Relaxed surfaces of Sr2ZnMg3P4 (P3m1)

Miller indices refer to the conventional cell with roughly a = 4.3 Å, c = 14.5 Å. A slab's termination, or an adsorbate's site, needn't be the most stable one. Unless it was free, the lattice is the bulk crystal's, which may come from another functional.

A (01-12) slab (12 Mg, 16 P, 8 Sr and 4 Zn atoms), relaxed in r2SCAN with the first 20 atoms held:
40
Lattice="4.2443 0 0 0 16.1949 0 0 0 27.1662" pbc="T T F"
Zn 2.122 4.553 10.982
Mg 0 12.664 10.975
P 0 5.78 11.732
P 2.122 13.918 11.712
Sr 0 0 11.927
Sr 2.122 8.017 11.968
P 2.122 2.29 12.135
P 0 10.314 12.172
Mg 0 3.516 12.886
Mg 2.122 11.554 12.916
Zn 0 6.222 14.257
Mg 2.122 14.333 14.25
P 2.122 7.449 15.007
P 0 15.586 14.987
Sr 2.122 1.668 15.202
Sr 0 9.686 15.243
P 0 3.959 15.41
P 2.122 11.983 15.448
Mg 2.122 5.184 16.161
Mg 0 13.222 16.191
Mg 2.122 10.977 7.943
Zn 0 2.95 8.325
P 0 12.247 8.382
P 2.122 4.14 8.535
Sr 2.122 14.545 8.602
Sr 0 6.396 8.688
P 0 0.619 8.819
P 2.122 8.631 8.854
Mg 2.122 1.75 9.66
Mg 0 9.821 9.665
Zn 2.122 7.961 17.426
Mg 0 16.069 17.501
P 0 9.117 18.216
P 2.122 1.072 18.312
Sr 0 3.301 18.508
Sr 2.122 11.334 18.494
P 2.122 5.595 18.728
P 0 13.649 18.778
Mg 0 6.825 19.095
Mg 2.122 14.91 19.216

A (11-20) slab (15 Mg, 20 P, 10 Sr and 5 Zn atoms), relaxed in r2SCAN:
50
Lattice="7.3513 0 0 0 14.4303 0 0 0 23.8886" pbc="T T F"
P 2.403 9.114 7.641
P 4.95 12.452 7.619
Sr 7.346 0.006 7.723
P 2.385 2.068 7.675
P 4.925 5.229 7.825
Sr 0.068 7.062 7.773
Mg 4.776 9.925 7.823
Mg 2.592 11.617 7.834
Mg 4.771 2.769 7.865
Zn 2.707 4.364 8.246
Sr 3.664 14.428 9.708
P 6.129 1.875 9.792
Mg 1.194 2.662 9.842
Sr 3.667 7.175 9.774
P 6.154 9.053 9.772
Mg 1.249 9.839 9.779
Mg 6.09 11.743 9.775
P 1.2 12.533 9.765
Zn 6.054 4.534 9.855
P 1.199 5.255 9.899
P 2.437 1.928 11.944
Mg 4.879 2.663 11.944
Zn 2.489 4.475 11.944
P 4.903 5.214 11.944
Sr 7.343 7.152 11.944
P 2.436 9.125 11.944
Mg 4.898 9.858 11.944
Mg 2.459 11.738 11.944
P 4.906 12.485 11.944
Sr 7.339 14.407 11.944
Mg 1.194 2.662 14.047
Zn 6.054 4.534 14.034
P 1.199 5.255 13.99
P 6.129 1.875 14.096
Sr 3.667 7.175 14.114
P 6.154 9.053 14.116
Mg 1.249 9.839 14.109
Mg 6.09 11.743 14.114
P 1.2 12.533 14.124
Sr 3.664 14.428 14.181
Zn 2.707 4.364 15.642
Mg 4.771 2.769 16.023
P 4.925 5.229 16.064
Sr 0.068 7.062 16.116
Mg 4.776 9.925 16.066
Mg 2.592 11.617 16.054
Sr 7.346 0.006 16.166
P 2.385 2.068 16.213
P 2.403 9.114 16.248
P 4.95 12.452 16.269

A (0001) slab (3 Mg, 4 P, 2 Sr and 1 Zn atoms), relaxed in r2SCAN with the first 4 atoms held:
10
Lattice="4.2443 0 0 -2.1221 3.6757 0 0 0 28.0421" pbc="T T F"
P 0 2.45 12.293
Mg 2.122 1.225 13.06
Mg 0 2.45 14.931
P 2.122 1.225 15.713
Zn 0 2.45 8.014
P 2.122 1.225 8.348
Sr 0 0 10.354
Sr 0 0 17.649
P 0 2.45 19.645
Mg 2.122 1.225 20.244

A (01-13) slab (12 Mg, 16 P, 8 Sr and 4 Zn atoms), relaxed in r2SCAN with the first 16 atoms held:
40
Lattice="4.2443 0 0 -2.1221 18.1611 0 0 0 26.2709" pbc="T T F"
Sr 0 15.929 10.92
P 2.122 13.651 11.119
Mg 2.122 1.399 11.229
Zn 2.122 4.308 12.09
P 0 10.189 12.222
Sr 2.122 7.893 12.435
P 0 5.651 12.606
Mg 2.122 11.543 12.73
Mg 2.122 14.517 13.541
P 2.122 2.29 13.632
Sr 0 0 13.84
P 0 15.882 14.04
Mg 0 3.631 14.15
Zn 0 6.54 15.011
P 2.122 12.421 15.143
Sr 0 10.125 15.355
Mg 2.122 10.062 7.926
Sr 2.122 13.711 7.925
P 0 15.874 7.874
P 0 11.356 8.139
Mg 2.122 17.099 8.272
P 2.122 7.933 9.282
Sr 0 5.787 9.482
Zn 0 2.383 9.717
P 2.122 3.541 9.726
Mg 0 9.277 9.84
P 0 0.165 10.606
Mg 0 12.289 10.574
P 2.122 7.806 15.569
Mg 0 13.775 15.684
Mg 0 16.792 16.428
P 0 4.46 16.617
Sr 2.122 2.154 16.807
Mg 2.122 5.708 16.876
P 2.122 18.129 16.996
Zn 2.122 9.11 17.712
P 0 14.67 18.131
Sr 2.122 12.297 18.306
Mg 2.122 15.974 18.335
P 0 10.034 18.362
